Relaxed crystal structures

BaSrIr (P21/m), relaxed in vdW-DF-cx:
{"group": "P2_1/m", "cell": {"a": 5.905, "b": 4.567, "c": 8.829, "beta": 102.98}, "sites": [["Ba", "2e", 0.1947, 0.25, 0.325], ["Sr", "2e", 0.3513, 0.25, 0.8467], ["Ir", "2e", 0.9274, 0.25, 0.9829]]}

SrIF (R-3m), relaxed in vdW-DF-cx:
{"group": "R-3m", "cell": {"a": 4.326, "c": 32.182}, "sites": [["Sr", "6c", 0, 0, 0.1159], ["F", "6c", 0, 0, 0.1921], ["I", "6c", 0, 0, 0.3866]]}

SrIBr (P-3m1), relaxed in vdW-DF-cx:
{"group": "P-3m1", "cell": {"a": 4.616, "c": 13.258}, "sites": [["Sr", "2c", 0, 0, 0.2694], ["I", "2d", "1/3", "2/3", 0.128], ["Br", "2d", "1/3", "2/3", 0.6168]]}

SrIBr (P-3m1), relaxed in r2SCAN:
{"group": "P-3m1", "cell": {"a": 4.683, "c": 13.672}, "sites": [["Sr", "2c", 0, 0, 0.271], ["I", "2d", "1/3", "2/3", 0.1346], ["Br", "2d", "1/3", "2/3", 0.62]]}

BaSrAs (R-3m), relaxed in vdW-DF-cx:
{"group": "R-3m", "cell": {"a": 4.581, "c": 45.84}, "sites": [["Ba", "6c", 0, 0, 0.3829], ["Sr", "6c", 0, 0, 0.1227], ["As", "6c", 0, 0, 0.2454]]}

BaSrPt (R-3m), relaxed in vdW-DF-cx:
{"group": "R-3m", "cell": {"a": 4.448, "c": 41.561}, "sites": [["Ba", "6c", 0, 0, 0.3808], ["Sr", "6c", 0, 0, 0.1251], ["Pt", "6c", 0, 0, 0.2457]]}

BaSrIr (R-3m), relaxed in vdW-DF-cx:
{"group": "R-3m", "cell": {"a": 5.107, "c": 25.116}, "sites": [["Ba", "6c", 0, 0, 0.3762], ["Sr", "6c", 0, 0, 0.1266], ["Ir", "6c", 0, 0, 0.2498]]}

BaSrPt (R-3m), relaxed in vdW-DF-cx:
{"group": "R-3m", "cell": {"a": 5.233, "c": 25.833}, "sites": [["Ba", "6c", 0, 0, 0.3754], ["Sr", "6c", 0, 0, 0.1263], ["Pt", "6c", 0, 0, 0.2476]]}

SrCaN (R-3m), relaxed in vdW-DF-cx:
{"group": "R-3m", "cell": {"a": 3.677, "c": 39.571}, "sites": [["Sr", "6c", 0, 0, 0.385], ["Ca", "6c", 0, 0, 0.1179], ["N", "6c", 0, 0, 0.2458]]}

SrCaN (P3m1), relaxed in vdW-DF-cx:
{"group": "P3m1", "cell": {"a": 3.675, "c": 13.243}, "sites": [["Ca", "1a", 0, 0, 0.1467], ["N", "1b", "1/3", "2/3", 0.238], ["Sr", "1c", "2/3", "1/3", 0.3446], ["Sr", "1a", 0, 0, 0.6566], ["N", "1c", "2/3", "1/3", 0.7628], ["Ca", "1b", "1/3", "2/3", 0.8545]]}

SrCaN (C2/m), relaxed in vdW-DF-cx:
{"group": "C2/m", "cell": {"a": 13.559, "b": 3.688, "c": 6.363, "beta": 102.16}, "sites": [["Sr", "4i", 0.1438, 0, 0.3683], ["Ca", "4i", 0.3412, 0, 0.1243], ["N", "4i", 0.2487, 0, 0.7585]]}

SrCaN (F-43m), relaxed in vdW-DF-cx:
{"group": "F-43m", "cell": {"a": 10.66}, "sites": [["Sr", "16e", 0.3861, 0.3861, 0.3861], ["Ca", "16e", 0.857, 0.857, 0.857], ["N", "16e", 0.6295, 0.6295, 0.6295]]}
